Orthorhombic Fr2MgTe2 from first principles

Fr2MgTe2 was built from Fr2ZnTe2 (Ibam; itself a constructed crystal) by replacing Zn by Mg.

How was it computed?
Our DFT code relaxed the cell in r2SCAN, with our DFT code's soft PAW datasets, plane waves to 500 eV, Gaussian smearing of 0.02 eV. That geometry also served for the hybrid HSE06 (VASP). A copy was also relaxed with PBEsol (our DFT code).

Computing times, on virtual CPUs of a shared Intel Xeon server
Method | k-points | One run
r2SCAN (our DFT code) | 5×5×5 | 2.9 min on 2 CPUs
PBEsol (our DFT code) | 5×5×5 | 3.1 min on 1 CPU
HSE06 (VASP) | 3×3×3 | not given
DD-PBE0 (VASP) | 3×3×3 | not given
One run is the wall time to compute the 10-atom cell from scratch, at fixed geometry with those k-points, plus any analysis of its bands, orbitals and charges, which differs between methods. One run of DD-PBE0 (VASP) leaves out the run for its permittivity.

Spin-orbit coupling is left out of the properties listed below, though the crystal holds Te.

Where are the atoms?
The crystal is orthorhombic (Ibam). Its primitive cell in extended XYZ format, in Å:
10
Lattice="-4.0967 7.8576 3.6808 4.0967 -7.8576 3.6808 4.0967 7.8576 -3.6808" pbc="T T T"
Mg 0 0 5.521
Mg 0 0 1.84
Te 1.49 1.553 3.681
Te 2.607 6.304 0
Te -2.607 6.304 3.681
Te 6.704 1.553 0
Fr 1.367 5.543 3.681
Fr 2.729 2.315 0
Fr 1.367 10.173 0
Fr 2.729 -2.315 3.681

What does the calculation predict?
Band gap (eV): r2SCAN gives 2.35, HSE06 gives 2.59, PBEsol gives 1.84
Formation energy (eV/atom): r2SCAN gives −1.244, PBEsol gives −1.010
Volume per atom (Å³): r2SCAN gives 47.39, PBEsol gives 45.15
Mean static permittivity: r2SCAN gives 7.8, PBEsol gives 8.6
Bulk modulus (GPa): PBEsol gives 16
Harmonic-mean electron mass (m_e): r2SCAN gives 0.224, PBEsol gives 0.196

In r2SCAN the gap is indirect; the valence edge is mainly Te p; the conduction edge is mainly Fr s and Te s.

What is known of its stability?
At 0 K, r2SCAN finds no imaginary vibration at the zone centre.